Relaxed structures from a DFT study of interstitial H near the interface of amorphous SiO2 on amorphous InGaZnO4 (model 2)

They can include metastable forms and reference structures, such as a clean host or a free molecule. Learned potentials proposed many of the starting structures, and made any amorphous part.

A periodic cell (Ga20HIn20O150Si35Zn20, charge +1), relaxed in r2SCAN:
246
Lattice="11 0 0 0 11 0 0 0 26.7144" pbc="T T T"
In 0.003 9.044 0.05
In 8.419 5.81 0.085
Zn 9.042 1.179 0.248
O 7.014 1.47 0.168
O 3.534 9.058 0.152
O 7.266 3.968 0.53
Zn 10.759 3.53 0.583
O 6.717 6.92 0.735
O 6.803 9.495 0.899
Zn 5.907 0.185 0.958
O 9.754 10.557 0.999
Ga 2.558 10.516 1.104
Zn 2.672 7.567 1.229
O 9.735 7.816 1.269
Zn 2.389 2.53 1.71
O 3.966 6.244 1.668
O 4.243 0.068 1.781
O 9.591 2.444 1.827
O 1.45 9.173 1.813
O 1.062 4.074 1.979
O 9.101 5.341 2.094
O 1.637 0.841 2.164
Zn 10.721 6.585 2.331
In 8.497 9.239 2.251
Zn 10.585 0.708 2.449
In 7.902 3.462 2.573
In 5.729 6.669 2.575
O 3.546 3.312 2.966
O 1.493 6.831 2.957
In 2.841 5.228 3.139
O 6.628 2.015 3.349
O 7.481 7.661 3.438
Ga 4.582 10.28 3.447
O 6.769 5.083 3.634
Ga 1.649 8.6 3.633
O 8.947 10.814 3.552
In 0.02 3.57 3.694
O 3.559 8.767 3.687
Ga 8.502 6.006 3.827
O 6.378 10.208 3.766
Zn 4.847 2.398 4.001
Zn 1.923 0.825 4.259
O 0.168 1.633 4.26
Ga 7.381 0.69 4.42
O 9.166 4.099 4.416
O 4.457 6.257 4.387
O 10.068 6.798 4.402
O 3.866 0.638 4.48
O 0.922 10.014 4.621
O 1.548 4.597 5.024
Zn 6.927 8.709 5.099
Zn 10.087 0.105 5.154
Ga 5.749 5.166 5.324
Ga 3.753 7.721 5.418
O 1.828 7.799 5.531
O 4.596 3.639 5.589
O 8.637 1.37 5.654
In 0.328 6.279 5.969
O 5.043 9.024 5.958
Ga 2.778 3.572 6.065
O 6.723 6.783 6.084
O 6.169 0.983 6.225
O 8.307 9.601 6.163
O 2.336 1.778 6.286
In 9.046 3.262 6.43
O 7.06 4.265 6.413
In 4.309 0.072 6.486
Ga 1.095 9.49 6.462
O 10.971 10.98 6.929
O 4.094 6.63 6.969
O 9.599 5.322 7.084
Zn 6.134 2.721 7.229
Zn 7.839 0.387 7.285
Ga 7.793 5.853 7.288
O 2.697 9.894 7.254
Ga 0.852 1.502 7.418
O 10.859 3.044 7.55
Zn 5.627 7.771 7.452
O 10.896 8.396 7.542
Ga 9.062 8.869 7.636
O 2.833 4.029 7.848
O 1.253 6.146 7.925
O 8.005 2.249 8.138
Ga 3.067 5.843 8.223
O 8.29 7.394 8.404
O 4.414 0.631 8.576
Zn 0.027 4.681 8.601
Zn 3.288 2.42 8.825
O 8.303 10.109 8.855
O 5.404 3.086 8.987
O 7.121 5.333 9.008
O 5.386 8.704 9.04
O 1.621 1.313 9.096
Ga 0.653 7.665 9.15
In 3.548 9.726 9.148
O 2.483 7.856 9.634
Ga 8.507 2.581 9.848
O 4.119 5.772 9.773
Ga 8.672 6.041 9.841
O 10.564 6.307 9.841
Ga 5.629 4.674 9.875
O 9.909 1.428 10.177
Zn 9.667 10.54 10.181
In 6.955 8.936 10.324
In 5.266 1.396 10.385
Ga 0.645 1.918 10.504
O 9.116 4.236 10.462
O 10.992 9.06 10.528
O 3.623 2.646 10.796
O 0.924 3.726 10.89
O 3.327 10.56 11.03
O 7.251 2.039 11.143
Ga 3.673 7.084 11.101
O 8.063 7.159 11.19
H 10.942 6.35 11.298
O 5.915 10.618 11.31
Ga 2.65 3.893 11.631
O 5.947 4.773 11.698
O 8.494 9.802 11.666
In 1.487 9.984 11.741
O 5.349 7.85 11.81
Zn 10.323 4.347 11.988
O 0.817 0.987 12.086
O 2.933 5.67 12.209
O 10.86 6.345 12.324
O 2.763 8.249 12.34
In 9.62 8.172 12.336
In 7.379 0.368 12.606
Zn 6.945 3.398 12.612
In 6.747 6.41 12.732
In 4.372 9.681 12.7
Zn 1.499 7.027 13.196
O 2.595 3.379 13.405
O 0.33 8.888 13.448
O 8.137 4.681 13.527
O 6.107 1.977 13.584
O 10.375 3.422 13.719
O 2.379 10.495 13.796
O 8.898 0.721 13.877
In 1.01 1.996 13.868
O 8.27 7.472 13.868
O 5.641 10.561 14.114
In 3.479 5.039 14.233
O 5.29 6.186 14.347
Si 9.166 4.052 14.647
Si 1.133 9.83 14.553
Si 5.57 1.049 14.804
O 0.117 0.035 14.985
O 2.145 6.493 15.052
Si 9.473 10.977 15.153
O 4.086 1.475 15.279
O 8.958 9.464 15.3
Si 8.18 8.068 15.38
O 8.291 3.012 15.514
O 4.032 8.19 15.573
O 1.608 2.463 15.723
Si 5.306 7.192 15.655
O 6.594 8.13 15.71
O 9.831 5.051 15.757
O 1.482 8.935 15.838
O 6.554 1.149 16.097
O 3.872 3.968 16.144
Si 2.537 7.739 16.062
Si 3.124 2.412 16.163
O 9.142 0.735 16.53
Si 7.955 1.826 16.557
O 8.828 7.238 16.581
O 5.13 6.18 16.904
Si 9.38 5.825 17.123
Si 4.657 4.724 17.424
O 2.601 7.458 17.632
O 3.14 1.981 17.699
O 5.911 3.859 17.875
O 8.227 5.024 17.915
O 7.954 2.379 18.067
O 10.549 6.146 18.184
O 0.733 0.786 18.412
Si 7.387 3.804 18.555
O 3.636 4.851 18.639
Si 1.993 1.776 18.814
Si 2.587 7.91 19.196
O 1.373 3.193 19.277
O 9.847 9.778 19.261
O 3 9.451 19.434
Si 10.847 0.043 19.57
Si 10.858 6.552 19.736
O 1.125 7.545 19.748
O 2.874 1.077 19.981
O 3.641 7.039 20.035
O 7.375 3.86 20.157
Si 3.803 5.447 20.151
O 9.938 1.138 20.367
O 9.689 7.43 20.449
O 0.143 5.166 20.541
Si 2.557 10.588 20.52
Si 9.283 8.993 20.616
O 0.961 10.474 20.613
Si 1.262 3.994 20.681
O 5.273 5.238 20.706
O 2.674 4.719 21.034
O 7.693 9.053 20.975
Si 6.492 4.452 21.387
Si 9.395 0.595 21.806
O 0.989 2.867 21.804
O 9.823 9.982 21.843
O 7.772 0.548 21.895
O 3.192 10.463 21.971
Si 7.237 10.024 22.228
O 5.856 3.255 22.257
O 7.338 5.483 22.262
O 5.648 9.884 22.323
O 10.039 1.518 22.96
Si 4.393 10.612 23.02
Si 0.461 2.267 23.199
O 4.859 1.111 23.385
O 9.627 5.002 23.397
O 8.816 7.418 23.364
Si 8.265 5.892 23.521
Si 5.303 2.635 23.622
O 7.843 9.749 23.716
O 1.39 1.22 24.039
O 3.955 3.377 24.194
O 0.47 3.486 24.245
O 0.953 6.015 24.277
Si 8.875 8.681 24.379
O 3.877 9.922 24.377
Si 10.784 4.91 24.495
O 6.463 2.82 24.753
O 3.226 7.352 24.816
O 10.314 9.188 24.831
O 7.565 5.644 24.927
Si 2.061 6.38 25.398
O 5.589 8.342 25.445
Si 4.005 8.668 25.374
Si 1.22 1.269 25.664
Si 3.474 3.535 25.727
O 8.169 8.195 25.788
O 2.751 4.963 25.929
O 10.243 4.932 26.046
O 10.802 1.837 26.21
O 2.4 2.359 26.262
O 1.539 10.808 26.271
Si 6.387 2.926 26.374
Si 6.744 8.265 26.54
O 1.303 7.157 26.599
O 4.779 3.195 26.677

A periodic cell (Ga20HIn20O150Si35Zn20, charge +1), relaxed in r2SCAN:
246
Lattice="11 0 0 0 11 0 0 0 26.7144" pbc="T T T"
In 8.406 5.792 0.081
In 10.996 9.048 0.055
O 3.538 9.057 0.147
Zn 9.033 1.184 0.245
O 7 1.465 0.173
O 7.259 3.96 0.538
Zn 10.751 3.533 0.6
O 6.713 6.912 0.732
Zn 5.893 0.168 0.942
O 6.801 9.488 0.901
O 9.746 10.566 1
Ga 2.557 10.515 1.09
Zn 2.673 7.561 1.221
O 9.738 7.835 1.289
Zn 2.386 2.549 1.71
O 3.964 6.241 1.679
O 4.235 0.07 1.78
O 9.579 2.439 1.825
O 1.455 9.176 1.805
O 1.053 4.079 1.999
O 1.627 0.852 2.14
O 9.089 5.349 2.091
Zn 10.714 6.587 2.339
In 8.496 9.256 2.262
Zn 10.575 0.728 2.445
In 7.906 3.467 2.589
In 5.729 6.674 2.576
O 1.495 6.833 2.949
O 3.526 3.317 2.996
In 2.842 5.24 3.165
O 6.618 2.046 3.391
O 7.473 7.675 3.44
Ga 4.583 10.29 3.447
O 6.766 5.097 3.645
Ga 1.65 8.594 3.62
O 8.948 10.841 3.561
In 0.044 3.593 3.74
O 3.559 8.775 3.69
Ga 8.499 6.017 3.828
O 6.379 10.23 3.765
Zn 4.836 2.426 4.04
Zn 1.937 0.809 4.189
O 0.21 1.647 4.284
Ga 7.376 0.711 4.446
O 9.169 4.098 4.412
O 4.456 6.272 4.395
O 10.066 6.804 4.398
O 3.856 0.649 4.475
O 0.934 10.017 4.597
O 1.538 4.623 5.077
Zn 6.91 8.725 5.091
Zn 10.097 0.135 5.151
Ga 5.744 5.184 5.336
Ga 3.749 7.736 5.419
O 1.823 7.793 5.538
O 4.568 3.679 5.637
O 8.649 1.39 5.676
In 0.255 6.311 6.041
O 5.029 9.047 5.963
Ga 2.765 3.623 6.132
O 6.716 6.797 6.093
O 6.172 0.994 6.226
O 8.282 9.61 6.161
O 2.441 1.803 6.382
O 7.052 4.271 6.404
Ga 1.107 9.477 6.428
In 4.288 0.11 6.49
In 9.07 3.293 6.451
O 10.987 10.957 6.916
O 4.091 6.645 6.973
O 9.573 5.335 7.061
Zn 6.159 2.728 7.231
Zn 7.853 0.411 7.298
Ga 7.79 5.851 7.285
O 2.682 9.909 7.273
Ga 0.901 1.447 7.405
Zn 5.636 7.794 7.446
O 10.921 3.003 7.484
O 10.874 8.359 7.46
Ga 9.049 8.865 7.616
O 2.707 4.114 7.944
O 1.204 6.172 8.004
O 8.03 2.289 8.151
Ga 3.061 6.011 8.298
O 8.285 7.399 8.426
O 4.447 0.614 8.584
Zn 0.623 4.388 8.618
Zn 3.329 2.433 8.816
O 8.335 10.124 8.843
O 5.369 3.078 8.964
O 7.135 5.301 9.005
O 1.645 1.351 9.103
Ga 0.696 7.788 9.114
O 5.423 8.686 9.059
In 3.59 9.718 9.148
O 2.576 7.785 9.536
O 4.153 5.762 9.797
Ga 8.666 6.036 9.842
Ga 8.539 2.644 9.859
Ga 5.64 4.65 9.873
O 10.529 6.566 9.946
Zn 9.739 10.557 10.127
O 9.921 1.468 10.19
In 7.026 8.919 10.31
O 0.228 9.281 10.283
In 5.268 1.364 10.408
Ga 0.654 1.955 10.498
O 9.155 4.294 10.498
O 0.972 3.818 10.713
O 3.64 2.641 10.809
H 10.791 6.495 10.93
O 3.411 10.583 11.029
O 7.265 2.055 11.118
Ga 3.715 7.085 11.117
O 8.032 7.133 11.215
O 5.996 10.59 11.307
Ga 2.683 3.927 11.595
O 8.612 9.768 11.64
O 5.933 4.746 11.699
In 1.532 10.068 11.731
O 5.349 7.846 11.841
Zn 10.396 4.506 11.995
O 0.866 1.072 12.087
O 2.957 5.688 12.203
O 2.746 8.271 12.282
O 10.825 6.392 12.421
In 9.575 8.098 12.463
In 7.457 0.363 12.56
Zn 6.951 3.386 12.613
In 4.399 9.664 12.707
In 6.71 6.383 12.751
Zn 1.474 7.043 13.142
O 2.522 3.432 13.368
O 0.318 8.994 13.371
O 6.132 1.931 13.543
O 8.084 4.697 13.553
O 10.357 3.475 13.688
O 2.401 10.508 13.789
O 8.924 0.728 13.873
In 0.966 2.052 13.886
O 8.174 7.472 13.927
O 5.643 10.535 14.129
In 3.441 5.058 14.24
O 5.263 6.208 14.374
Si 1.131 9.862 14.522
Si 9.152 4.084 14.638
Si 5.581 1.034 14.78
O 0.127 0.066 14.993
O 2.122 6.511 15.033
O 4.102 1.504 15.244
Si 9.483 10.978 15.155
O 8.958 9.462 15.283
Si 8.133 8.091 15.43
O 8.323 3.009 15.508
O 3.999 8.213 15.58
O 1.621 2.493 15.723
Si 5.274 7.218 15.68
O 9.807 5.088 15.75
O 6.555 8.167 15.785
O 1.44 8.938 15.798
Si 2.5 7.752 16.046
O 6.559 1.161 16.077
O 3.872 3.979 16.137
Si 3.139 2.416 16.153
O 9.135 0.725 16.532
Si 7.959 1.83 16.548
O 8.803 7.265 16.62
O 5.094 6.204 16.927
Si 9.371 5.844 17.129
Si 4.65 4.733 17.422
O 2.548 7.474 17.618
O 3.151 1.966 17.683
O 5.915 3.874 17.852
O 8.233 5.029 17.927
O 7.949 2.384 18.058
O 10.552 6.159 18.181
O 0.738 0.786 18.408
Si 7.383 3.808 18.549
O 3.634 4.828 18.642
Si 2.004 1.773 18.804
Si 2.575 7.91 19.186
O 1.387 3.19 19.27
O 9.857 9.776 19.26
O 2.988 9.45 19.429
Si 10.851 0.048 19.569
Si 10.854 6.548 19.739
O 1.129 7.532 19.772
O 2.886 1.074 19.971
O 3.65 7.04 19.997
Si 3.798 5.449 20.145
O 7.356 3.856 20.151
O 9.934 1.139 20.361
O 0.127 5.151 20.53
O 9.687 7.429 20.45
Si 2.56 10.59 20.517
Si 9.286 8.994 20.615
O 0.963 10.489 20.619
Si 1.259 3.992 20.674
O 5.261 5.241 20.717
O 2.659 4.738 21.03
O 7.696 9.056 20.973
Si 6.485 4.453 21.387
Si 9.396 0.597 21.803
O 0.995 2.864 21.798
O 9.825 9.984 21.842
O 7.773 0.548 21.898
O 3.197 10.464 21.966
Si 7.24 10.024 22.228
O 5.856 3.256 22.262
O 7.34 5.482 22.254
O 5.651 9.885 22.321
O 10.041 1.522 22.954
Si 4.395 10.612 23.017
Si 0.464 2.269 23.195
O 4.859 1.111 23.386
O 9.622 4.996 23.4
O 8.816 7.414 23.366
Si 8.261 5.888 23.518
Si 5.3 2.635 23.625
O 7.843 9.744 23.716
O 1.389 1.223 24.039
O 3.951 3.376 24.196
O 0.474 3.488 24.24
O 0.945 6.017 24.277
Si 8.875 8.677 24.38
O 3.881 9.919 24.373
Si 10.78 4.907 24.497
O 6.457 2.819 24.761
O 3.224 7.351 24.812
O 10.313 9.187 24.834
O 7.555 5.639 24.921
Si 2.056 6.383 25.395
O 5.592 8.337 25.443
Si 4.008 8.665 25.369
Si 1.213 1.274 25.664
Si 3.468 3.537 25.727
O 8.171 8.187 25.791
O 2.747 4.967 25.928
O 10.239 4.926 26.049
O 10.797 1.843 26.211
O 2.393 2.365 26.265
O 1.535 10.81 26.264
Si 6.376 2.921 26.381
Si 6.746 8.258 26.54
O 1.301 7.16 26.596
O 4.769 3.196 26.683

A periodic cell (Ga20HIn20O150Si35Zn20, net moment 1 μB), relaxed in r2SCAN:
246
Lattice="11 0 0 0 11 0 0 0 26.7144" pbc="T T T"
O 7.008 1.463 0.147
In 8.429 5.815 0.109
In 0 9.028 0.053
O 3.528 9.044 0.142
Zn 9.039 1.159 0.243
O 7.264 3.965 0.528
Zn 10.745 3.514 0.599
O 6.717 6.923 0.732
O 6.802 9.499 0.899
Zn 5.918 0.199 0.995
O 9.752 10.537 0.993
Ga 2.555 10.506 1.099
Zn 2.669 7.552 1.23
O 9.724 7.786 1.257
Zn 2.373 2.523 1.724
O 3.966 6.231 1.666
O 4.24 0.049 1.779
O 9.565 2.414 1.8
O 1.445 9.161 1.802
O 1.048 4.055 1.991
O 9.098 5.321 2.104
O 1.631 0.829 2.152
In 8.493 9.223 2.258
Zn 10.708 6.571 2.356
Zn 10.573 0.705 2.452
In 7.902 3.441 2.579
In 5.727 6.658 2.578
O 3.563 3.31 2.942
O 1.493 6.821 2.939
In 2.846 5.221 3.151
O 6.621 1.982 3.329
O 7.483 7.641 3.439
Ga 4.579 10.258 3.446
O 8.946 10.802 3.549
O 6.761 5.063 3.632
Ga 1.647 8.583 3.627
In 0.039 3.584 3.744
O 3.556 8.744 3.676
Ga 8.496 5.982 3.843
O 6.378 10.187 3.755
Zn 4.843 2.382 3.994
O 0.165 1.625 4.245
Zn 1.92 0.814 4.256
Ga 7.371 0.671 4.431
O 9.155 4.078 4.421
O 4.455 6.242 4.391
O 10.067 6.766 4.416
O 3.865 0.622 4.47
O 0.925 10.004 4.605
O 1.559 4.6 5.035
Zn 6.918 8.688 5.102
Zn 10.086 0.094 5.153
Ga 5.745 5.144 5.324
Ga 3.748 7.704 5.423
O 1.826 7.781 5.527
O 4.595 3.619 5.582
O 8.639 1.353 5.655
O 5.038 9.008 5.949
In 0.306 6.28 6.028
Ga 2.781 3.562 6.074
O 6.714 6.76 6.087
O 6.176 0.963 6.21
O 8.304 9.579 6.152
O 2.341 1.762 6.272
In 9.053 3.243 6.442
O 7.059 4.242 6.409
Ga 1.105 9.479 6.444
In 4.306 0.065 6.483
O 10.979 10.959 6.924
O 4.075 6.622 6.979
O 9.595 5.295 7.14
Zn 6.137 2.698 7.237
Zn 7.842 0.375 7.291
Ga 7.782 5.824 7.29
O 2.695 9.886 7.258
Ga 0.869 1.476 7.418
O 10.878 3.018 7.526
Zn 5.616 7.755 7.46
O 10.897 8.355 7.493
Ga 9.064 8.852 7.625
O 2.832 4.028 7.85
O 1.22 6.122 8.005
O 8.009 2.244 8.14
Ga 3.053 5.845 8.248
O 8.295 7.373 8.401
O 4.426 0.634 8.567
Zn 0.053 4.603 8.666
Zn 3.304 2.423 8.832
O 8.329 10.103 8.843
O 5.404 3.067 8.991
O 7.083 5.325 9.01
O 5.417 8.72 9.034
O 1.634 1.321 9.101
Ga 0.711 7.761 9.135
In 3.574 9.738 9.155
O 2.543 7.852 9.602
Ga 8.524 2.606 9.845
O 4.105 5.754 9.791
Ga 8.614 6.052 9.836
Ga 5.602 4.651 9.889
O 10.544 6.46 9.89
O 9.918 1.447 10.174
Zn 9.713 10.545 10.152
In 6.984 8.947 10.327
In 5.257 1.382 10.409
O 9.221 4.281 10.365
O 0.103 9.154 10.42
Ga 0.649 1.953 10.496
O 3.633 2.672 10.805
O 0.934 3.788 10.81
H 10.79 6.417 10.897
O 3.382 10.601 11.041
O 7.276 2.075 11.146
Ga 3.676 7.106 11.104
O 8.04 7.154 11.203
O 5.969 10.62 11.325
Ga 2.652 3.934 11.609
O 5.937 4.775 11.709
O 8.564 9.794 11.661
In 1.514 10.042 11.739
O 5.339 7.86 11.818
Zn 10.385 4.479 11.993
O 0.837 1.044 12.084
O 2.936 5.701 12.207
O 2.748 8.281 12.332
O 10.824 6.386 12.361
In 9.617 8.133 12.392
In 7.443 0.383 12.583
Zn 6.932 3.407 12.627
In 6.718 6.423 12.746
In 4.389 9.687 12.712
Zn 1.456 7.038 13.147
O 2.56 3.425 13.389
O 0.323 8.971 13.43
O 8.106 4.707 13.544
O 6.133 1.958 13.578
O 10.358 3.457 13.697
O 2.391 10.538 13.81
O 8.914 0.741 13.903
In 0.994 2.042 13.871
O 8.212 7.507 13.903
O 5.645 10.552 14.145
In 3.458 5.079 14.226
O 5.282 6.223 14.38
Si 1.137 9.87 14.55
Si 9.158 4.08 14.636
Si 5.583 1.047 14.801
O 0.128 0.07 15.019
O 2.131 6.524 15.048
Si 9.487 10.993 15.176
O 4.103 1.508 15.267
O 8.96 9.484 15.333
Si 8.158 8.1 15.412
O 8.303 3.032 15.52
O 4.019 8.221 15.606
O 1.617 2.496 15.726
Si 5.294 7.226 15.687
O 9.824 5.073 15.756
O 6.58 8.166 15.782
O 1.471 8.964 15.836
O 6.557 1.17 16.105
O 3.875 3.992 16.148
Si 2.516 7.761 16.056
Si 3.135 2.434 16.153
O 9.144 0.753 16.552
Si 7.959 1.846 16.558
O 8.823 7.26 16.601
O 5.117 6.21 16.936
Si 9.38 5.844 17.12
Si 4.653 4.744 17.426
O 2.564 7.468 17.631
O 3.15 1.987 17.688
O 5.913 3.885 17.876
O 8.236 5.044 17.93
O 7.952 2.4 18.071
O 10.558 6.158 18.18
O 0.741 0.792 18.405
Si 7.387 3.825 18.555
O 3.636 4.847 18.649
Si 2.003 1.784 18.8
Si 2.577 7.914 19.191
O 1.38 3.197 19.272
O 9.859 9.779 19.253
O 2.991 9.456 19.432
Si 10.852 0.052 19.561
Si 10.857 6.553 19.734
O 1.125 7.545 19.771
O 2.882 1.084 19.969
O 3.641 7.048 20.024
O 7.367 3.879 20.16
Si 3.799 5.456 20.153
O 9.934 1.142 20.353
O 9.684 7.432 20.443
O 0.133 5.162 20.535
Si 2.56 10.599 20.514
Si 9.286 8.997 20.605
O 0.963 10.494 20.614
Si 1.259 3.996 20.677
O 5.262 5.252 20.727
O 2.663 4.733 21.035
O 7.695 9.06 20.962
Si 6.484 4.456 21.394
Si 9.394 0.599 21.794
O 0.99 2.864 21.796
O 9.824 9.987 21.831
O 7.771 0.551 21.88
O 3.201 10.475 21.962
O 5.848 3.245 22.247
Si 7.241 10.027 22.219
O 7.327 5.476 22.283
O 5.651 9.882 22.314
O 10.037 1.521 22.947
Si 4.398 10.608 23.017
Si 0.462 2.265 23.193
O 4.872 1.102 23.392
O 9.624 5.006 23.402
O 8.804 7.421 23.36
Si 8.262 5.893 23.535
Si 5.305 2.632 23.621
O 7.852 9.757 23.703
O 1.388 1.215 24.029
O 3.952 3.368 24.186
O 0.469 3.483 24.235
O 0.953 6.007 24.271
Si 8.874 8.684 24.377
O 3.874 9.907 24.363
Si 10.783 4.905 24.5
O 6.468 2.833 24.744
O 3.232 7.34 24.802
O 10.319 9.177 24.825
O 7.575 5.654 24.945
Si 2.064 6.374 25.39
O 5.591 8.341 25.44
Si 4.004 8.658 25.369
Si 1.219 1.261 25.658
Si 3.472 3.525 25.722
O 8.163 8.213 25.784
O 2.753 4.956 25.917
O 10.246 4.92 26.049
O 10.8 1.828 26.195
O 2.398 2.353 26.25
O 1.544 10.799 26.258
Si 6.39 2.925 26.369
Si 6.742 8.271 26.542
O 1.307 7.152 26.586
O 4.78 3.188 26.665

A periodic cell (Ga20HIn20O150Si35Zn20, charge -1), relaxed in r2SCAN:
246
Lattice="11 0 0 0 11 0 0 0 26.7144" pbc="T T T"
In 8.38 5.826 0.126
In 0.004 9.022 0.094
Zn 9.016 1.121 0.241
O 6.999 1.46 0.177
O 3.485 9.059 0.158
O 7.213 3.978 0.542
Zn 10.683 3.51 0.618
O 6.708 6.99 0.781
O 6.821 9.573 0.981
O 9.756 10.521 1.022
Ga 2.557 10.522 1.131
Zn 2.663 7.562 1.266
O 9.716 7.768 1.288
Zn 6.048 0.347 1.401
Zn 2.325 2.539 1.73
O 3.958 6.228 1.688
O 9.506 2.388 1.779
O 1.43 9.175 1.829
O 4.238 0.015 1.85
O 0.989 4.054 2.013
O 9.054 5.297 2.098
O 1.624 0.839 2.175
In 8.491 9.174 2.313
Zn 10.558 0.71 2.448
Zn 10.689 6.521 2.371
In 7.85 3.394 2.577
In 5.707 6.637 2.617
O 3.558 3.319 2.905
O 1.48 6.815 2.917
O 6.543 1.838 3.217
In 2.823 5.22 3.181
O 7.455 7.588 3.512
Ga 4.504 10.2 3.508
O 6.714 5.011 3.641
O 8.883 10.788 3.553
Ga 1.59 8.562 3.656
O 3.493 8.693 3.721
In 0.017 3.601 3.792
O 6.309 10.131 3.806
Ga 8.477 5.922 3.856
Zn 4.772 2.329 3.995
O 0.105 1.62 4.213
Zn 1.877 0.821 4.312
O 9.086 4.015 4.385
O 4.401 6.216 4.424
O 10.075 6.674 4.397
O 3.829 0.586 4.53
Ga 7.313 0.611 4.473
O 0.874 10.002 4.616
O 1.515 4.613 5.042
Zn 10.047 0.092 5.142
Zn 6.81 8.605 5.194
Ga 5.681 5.089 5.34
O 4.525 3.581 5.547
Ga 3.655 7.648 5.492
O 1.732 7.764 5.534
O 8.6 1.352 5.641
O 4.961 8.941 6.006
Ga 2.73 3.586 6.1
In 0.219 6.295 6.149
O 8.261 9.54 6.101
O 6.166 0.937 6.219
O 2.236 1.794 6.215
O 6.532 6.688 6.18
In 9.011 3.249 6.446
O 6.988 4.176 6.402
Ga 1.037 9.472 6.465
In 4.323 10.993 6.524
O 10.92 10.964 6.923
O 9.483 5.312 6.997
O 3.833 6.588 7.046
Zn 7.862 0.368 7.301
Zn 6.124 2.654 7.313
Ga 7.702 5.776 7.302
O 2.635 9.896 7.258
Ga 0.827 1.478 7.414
O 10.834 8.308 7.441
O 10.839 3.025 7.513
Zn 5.394 7.608 7.633
Ga 9.004 8.803 7.58
O 2.791 4.04 7.858
O 8.012 2.237 8.135
O 1.025 6.062 8.168
O 8.171 7.364 8.354
Ga 2.961 5.846 8.509
O 4.38 0.678 8.553
O 8.346 10.093 8.785
Zn 3.288 2.462 8.863
Zn 0.199 4.404 8.875
O 5.384 3.107 9.041
O 7.309 5.119 9.036
O 5.41 8.891 8.995
O 1.61 1.358 9.08
Ga 0.673 7.782 9.201
In 3.484 9.763 9.167
O 4.597 6.118 9.624
O 2.579 7.762 9.55
Ga 8.588 2.719 9.799
Ga 8.743 6.146 9.793
Ga 5.735 4.698 9.909
H 2.499 5.089 10.016
O 0.506 9.551 10.018
Zn 9.818 10.508 9.995
O 9.875 1.442 10.19
O 9.479 4.373 10.198
O 10.333 7.069 10.223
In 6.983 8.938 10.325
In 5.225 1.387 10.448
Ga 0.626 1.873 10.523
O 3.588 2.618 10.841
O 0.868 3.682 10.83
O 3.491 10.649 11.048
O 7.343 2.198 11.101
Ga 3.816 7.149 11.064
O 7.9 7.093 11.161
O 6.1 10.685 11.316
Ga 2.667 4.085 11.413
O 8.719 9.712 11.523
In 1.582 10.074 11.726
O 5.926 4.758 11.754
O 5.401 7.961 11.857
Zn 10.517 4.631 11.962
O 0.83 1.006 12.111
O 3.147 5.782 12.205
In 9.693 7.924 12.22
O 2.786 8.311 12.248
In 7.704 0.446 12.368
Zn 6.934 3.406 12.675
In 4.428 9.713 12.74
O 10.852 6.29 12.815
In 6.718 6.431 12.767
Zn 1.555 7.03 13.085
O 2.495 3.547 13.237
O 0.338 9.046 13.287
O 6.237 1.838 13.497
O 10.327 3.431 13.638
O 8.097 4.736 13.562
In 1.018 2.138 13.801
O 8.222 7.567 13.831
O 2.459 10.511 13.799
O 8.969 0.71 13.877
In 3.511 5.059 14.17
O 5.599 10.478 14.227
O 5.322 6.221 14.403
Si 1.157 9.857 14.471
Si 9.181 4.082 14.605
Si 5.65 0.997 14.756
O 0.186 0.061 15.006
O 2.224 6.489 15.036
O 4.192 1.581 15.197
Si 9.55 10.978 15.154
Si 8.202 8.102 15.355
O 9.017 9.479 15.367
O 8.297 3.037 15.48
O 1.692 2.537 15.648
O 4.057 8.237 15.616
Si 5.333 7.243 15.691
O 1.463 8.902 15.736
O 9.877 5.004 15.772
O 6.63 8.164 15.775
Si 2.547 7.748 16.015
O 6.605 1.146 16.077
Si 3.198 2.45 16.102
O 3.926 4.012 16.124
O 9.207 0.781 16.511
Si 7.996 1.844 16.519
O 8.855 7.213 16.523
O 5.151 6.238 16.956
Si 9.416 5.825 17.093
Si 4.693 4.76 17.404
O 3.169 1.98 17.635
O 2.557 7.488 17.603
O 5.949 3.896 17.858
O 8.282 5.044 17.946
O 7.982 2.398 18.04
O 10.579 6.18 18.166
O 0.766 0.795 18.386
Si 7.421 3.819 18.538
O 3.671 4.832 18.631
Si 2.037 1.784 18.762
Si 2.597 7.914 19.161
O 1.414 3.189 19.262
O 9.885 9.786 19.254
O 3.012 9.454 19.415
Si 10.879 0.062 19.546
Si 10.88 6.557 19.718
O 1.158 7.537 19.773
O 2.924 1.081 19.927
O 3.675 7.048 19.981
Si 3.825 5.456 20.126
O 7.373 3.861 20.151
O 9.959 1.153 20.338
O 9.72 7.441 20.449
O 0.149 5.156 20.512
Si 2.592 10.605 20.489
Si 9.317 9.005 20.609
O 0.994 10.514 20.601
Si 1.282 3.998 20.66
O 5.277 5.251 20.728
O 2.681 4.748 21.012
O 7.727 9.062 20.98
Si 6.499 4.449 21.388
Si 9.415 0.613 21.779
O 1.018 2.881 21.8
O 9.855 10.006 21.828
O 7.791 0.559 21.864
O 3.238 10.483 21.935
Si 7.269 10.037 22.23
O 5.859 3.25 22.259
O 7.343 5.47 22.281
O 5.681 9.879 22.338
O 10.046 1.547 22.928
Si 4.412 10.605 23.019
Si 0.47 2.285 23.194
O 4.878 1.103 23.388
O 9.626 5.041 23.42
O 8.768 7.443 23.39
Si 8.251 5.907 23.548
Si 5.307 2.632 23.63
O 7.889 9.799 23.716
O 1.379 1.228 24.038
O 3.95 3.362 24.193
O 0.459 3.501 24.238
O 0.959 6.017 24.298
O 3.855 9.901 24.348
Si 8.867 8.7 24.415
Si 10.779 4.923 24.523
O 6.466 2.822 24.759
O 3.251 7.346 24.835
O 10.325 9.155 24.86
O 7.553 5.664 24.953
Si 2.075 6.382 25.415
Si 3.997 8.685 25.397
O 5.588 8.417 25.503
Si 1.201 1.268 25.67
Si 3.464 3.52 25.73
O 8.14 8.263 25.822
O 2.764 4.96 25.927
O 10.221 4.93 26.064
O 10.773 1.827 26.193
O 2.368 2.372 26.257
O 1.539 10.818 26.282
Si 6.374 2.904 26.385
O 1.31 7.152 26.609
Si 6.734 8.359 26.613
O 4.762 3.163 26.67
